Relaxed structures: Fm-3m LaTe(100) on Cmme Pb2OClF(010)

8 cells of LaTe(100) on 5 of Pb2OClF(010), with [010] along [201]; the film is strained by −0.9% and −1.0% in the plane and +0.5% along its normal. The learned potential PET-MAD placed the film on the substrate, for up to three pairs of terminations. DFT then relaxed up to 6 Å on each side of the interface, with the rest of the substrate held and the rest of the film rigid, and the same atoms of each slab alone.

The interface (30 Cl, 30 F, 32 La, 30 O, 60 Pb and 32 Te atoms), relaxed in r2SCAN+rVV10:
214
Lattice="-11.4531 5.7346 0 -5.7265 -11.4691 0 0 0 44.8" pbc="T T F"
Cl -11.448 -6.964 7.143
Cl -5.722 -6.964 7.143
Cl -11.448 -1.23 7.143
Cl -5.722 -1.23 7.143
Cl -11.448 4.505 7.143
Pb -5.727 -10.258 8.567
Pb -14.317 -7.045 8.617
Pb -8.591 -7.045 8.617
Pb -11.453 -4.524 8.567
Pb -5.727 -4.524 8.567
Pb -14.317 -1.311 8.617
Pb -8.591 -1.311 8.617
Pb -2.864 -1.311 8.617
Pb -11.453 1.211 8.567
Pb -5.727 1.211 8.567
F -9.975 -8.56 9.924
F -7.204 -8.563 9.927
O -15.731 -5.689 9.901
O -12.907 -5.685 9.899
O -10.004 -5.689 9.901
O -7.181 -5.685 9.899
O -4.278 -5.689 9.901
F -15.702 -2.825 9.924
F -12.931 -2.828 9.927
F -9.975 -2.825 9.924
F -7.204 -2.828 9.927
F -4.249 -2.825 9.924
F -1.478 -2.828 9.927
O -12.907 0.05 9.899
O -10.004 0.045 9.901
O -7.181 0.05 9.899
O -4.278 0.045 9.901
O -1.454 0.05 9.899
F -9.975 2.909 9.924
F -7.204 2.906 9.927
Pb -11.456 -6.974 11.186
Pb -5.73 -6.974 11.186
Pb -14.32 -4.439 11.233
Pb -8.593 -4.439 11.233
Pb -2.867 -4.439 11.233
Pb -11.456 -1.239 11.186
Pb -5.73 -1.239 11.186
Pb -8.593 1.296 11.233
Pb -2.867 1.296 11.233
Pb -11.456 4.495 11.186
Cl -5.727 -10.19 13.06
Cl -14.316 -7.014 13.06
Cl -8.59 -7.014 13.06
Cl -11.453 -4.455 13.06
Cl -5.727 -4.455 13.06
Cl -14.316 -1.28 13.06
Cl -8.59 -1.28 13.06
Cl -2.863 -1.28 13.06
Cl -11.453 1.279 13.06
Cl -5.727 1.28 13.06
Pb -11.453 -7.007 14.874
Pb -5.727 -7.007 14.874
Pb -14.316 -4.463 14.874
Pb -8.59 -4.463 14.874
Pb -2.863 -4.463 14.874
Pb -11.453 -1.272 14.874
Pb -5.727 -1.272 14.874
Pb -8.59 1.272 14.874
Pb -2.863 1.272 14.874
Pb -11.453 4.463 14.874
F -10.022 -8.602 16.177
F -7.158 -8.602 16.177
F -4.295 -8.602 16.177
O -15.748 -5.735 16.177
O -12.885 -5.735 16.177
O -10.022 -5.735 16.177
O -7.158 -5.735 16.177
O -4.295 -5.735 16.177
F -12.885 -2.867 16.177
F -10.022 -2.867 16.177
F -7.158 -2.867 16.177
F -4.295 -2.867 16.177
F -1.432 -2.867 16.177
O -12.885 0 16.177
O -10.022 0 16.177
O -7.158 0 16.177
O -4.295 0 16.177
O -1.432 0 16.177
F -10.022 2.867 16.177
F -7.158 2.867 16.177
Pb -5.727 -10.197 17.479
Pb -14.316 -7.007 17.479
Pb -8.59 -7.007 17.479
Pb -11.453 -4.463 17.479
Pb -5.727 -4.463 17.479
Pb -14.316 -1.272 17.479
Pb -8.59 -1.272 17.479
Pb -2.863 -1.272 17.479
Pb -11.453 1.272 17.479
Pb -5.727 1.272 17.479
Cl -11.453 -7.014 19.293
Cl -5.727 -7.014 19.293
Cl -14.316 -4.455 19.293
Cl -8.59 -4.455 19.293
Cl -2.863 -4.455 19.293
Cl -11.453 -1.279 19.293
Cl -5.726 -1.28 19.293
Cl -8.59 1.28 19.293
Cl -2.863 1.28 19.293
Cl -11.453 4.455 19.293
Pb -5.668 -10.253 21.081
Pb -14.254 -7.052 21.115
Pb -8.619 -7.009 21.079
Pb -11.418 -4.46 21.132
Pb -5.779 -4.496 21.127
Pb -14.327 -1.288 21.067
Pb -2.888 -1.252 21.127
Pb -11.471 1.245 21.133
Pb -8.586 -1.31 21.16
Pb -5.765 1.282 21.165
F -7.17 -8.623 22.316
F -10.08 -8.575 22.432
O -15.679 -5.789 22.357
O -12.832 -5.796 22.418
O -10.02 -5.751 22.409
O -7.191 -5.785 22.39
O -4.327 -5.803 22.377
F -15.691 -2.914 22.389
F -12.907 -2.864 22.393
F -1.506 -2.895 22.381
F -10.014 -2.837 22.415
O -12.926 -0.03 22.393
O -1.423 0.001 22.395
F -9.925 2.783 22.432
F -7.114 -2.838 22.462
F -4.335 -2.846 22.466
O -10.002 -0.005 22.462
O -7.178 0.005 22.503
O -4.334 0.017 22.468
F -7.166 2.816 22.574
Pb -5.769 -7.072 23.654
Pb -14.273 -4.453 23.676
Pb -2.932 -4.462 23.691
Pb -11.489 -1.243 23.747
Pb -2.807 1.3 23.692
Pb -11.449 4.437 23.7
Pb -11.381 -6.937 23.777
Pb -5.711 -1.294 23.756
Pb -8.624 1.244 23.755
Pb -8.596 -4.556 23.864
Cl -5.505 -10.239 25.042
Cl -11.423 -4.133 24.987
Cl -5.823 -4.586 25.132
Cl -2.786 -1.244 25.074
Cl -11.697 1.442 25.066
Te -14.388 -1.754 27.067
Te -5.782 0.975 27.07
Te -13.134 -6.225 27.422
Te -9.986 -0.606 27.455
Te -7.339 -8.858 27.604
La -5.761 -6.046 27.737
Te -8.703 -4.714 27.67
Te -11.445 3.946 27.739
La -10.242 -7.617 27.823
La -15.897 -4.541 27.769
La -11.647 -3.351 27.75
Te -4.17 -3.26 27.803
La -2.919 -0.343 27.813
La -12.768 0.975 27.753
La -7.09 -1.882 27.862
La -8.611 2.299 27.869
La -14.369 -1.866 30.49
La -5.817 1.034 30.499
La -12.995 -6.151 30.741
La -10.064 -0.441 30.747
La -7.232 -8.962 30.847
La -8.66 -4.721 30.921
Te -10.127 -7.582 30.994
Te -5.749 -6.126 30.965
Te -15.831 -4.686 30.995
Te -11.535 -3.291 30.985
La -4.322 -3.256 30.957
Te -7.199 -1.84 31.013
Te -2.938 -0.361 31.017
Te -12.932 0.984 30.985
Te -8.654 2.435 31.019
La -11.507 3.891 30.956
Te -7.221 -9.006 34.099
Te -12.947 -6.139 34.099
Te -8.652 -4.705 34.099
Te -4.357 -3.272 34.099
Te -14.379 -1.838 34.099
Te -10.084 -0.405 34.099
Te -5.789 1.029 34.099
Te -11.515 3.896 34.099
La -10.082 -7.574 34.262
La -5.787 -6.14 34.262
La -15.809 -4.707 34.262
La -11.514 -3.273 34.262
La -7.219 -1.84 34.262
La -2.924 -0.406 34.262
La -12.946 1.028 34.262
La -8.651 2.461 34.262
La -7.212 -9.003 37.183
La -12.939 -6.136 37.183
La -8.644 -4.702 37.183
La -4.349 -3.269 37.183
La -14.37 -1.835 37.183
La -10.075 -0.401 37.183
La -5.781 1.032 37.183
La -11.507 3.9 37.183
Te -10.076 -7.57 37.61
Te -5.781 -6.137 37.61
Te -15.802 -4.703 37.61
Te -11.507 -3.269 37.61
Te -7.212 -1.836 37.61
Te -2.917 -0.402 37.61
Te -12.939 1.031 37.61
Te -8.644 2.465 37.61

The strained slab of Fm-3m LaTe(100) alone (32 La and 32 Te atoms), relaxed in r2SCAN+rVV10:
64
Lattice="-11.4531 5.7346 0 -5.7265 -11.4691 0 0 0 24" pbc="T T F"
Te -7.25 -9.037 6.882
Te -12.976 -6.17 6.882
Te -8.682 -4.736 6.882
Te -4.387 -3.302 6.882
Te -14.408 -1.869 6.882
Te -10.113 -0.435 6.882
Te -5.818 0.999 6.882
Te -11.545 3.866 6.882
La -10.113 -7.603 7.358
La -5.818 -6.17 7.358
La -15.84 -4.736 7.358
La -11.545 -3.302 7.358
La -7.25 -1.869 7.358
La -2.955 -0.435 7.358
La -12.976 0.999 7.358
La -8.681 2.432 7.358
La -7.251 -9.037 10.205
La -12.978 -6.17 10.205
La -8.683 -4.736 10.205
La -4.388 -3.302 10.205
La -14.41 -1.869 10.205
La -10.115 -0.435 10.205
La -5.82 0.999 10.205
La -11.546 3.866 10.205
Te -10.115 -7.604 10.497
Te -5.82 -6.17 10.497
Te -15.842 -4.736 10.497
Te -11.547 -3.303 10.497
Te -7.252 -1.869 10.497
Te -2.957 -0.435 10.497
Te -12.978 0.998 10.497
Te -8.683 2.432 10.497
Te -7.253 -9.034 13.544
Te -12.979 -6.167 13.544
Te -8.684 -4.734 13.544
Te -4.389 -3.3 13.544
Te -14.411 -1.866 13.544
Te -10.116 -0.433 13.544
Te -5.821 1.001 13.544
Te -11.548 3.868 13.544
La -10.114 -7.602 13.707
La -5.82 -6.169 13.707
La -15.841 -4.735 13.707
La -11.546 -3.301 13.707
La -7.251 -1.868 13.707
La -2.956 -0.434 13.707
La -12.978 1 13.707
La -8.683 2.433 13.707
La -7.244 -9.031 16.628
La -12.971 -6.164 16.628
La -8.676 -4.731 16.628
La -4.381 -3.297 16.628
La -14.403 -1.863 16.628
La -10.108 -0.43 16.628
La -5.813 1.004 16.628
La -11.539 3.871 16.628
Te -10.108 -7.598 17.055
Te -5.813 -6.165 17.055
Te -15.835 -4.731 17.055
Te -11.54 -3.298 17.055
Te -7.245 -1.864 17.055
Te -2.95 -0.43 17.055
Te -12.971 1.003 17.055
Te -8.676 2.437 17.055
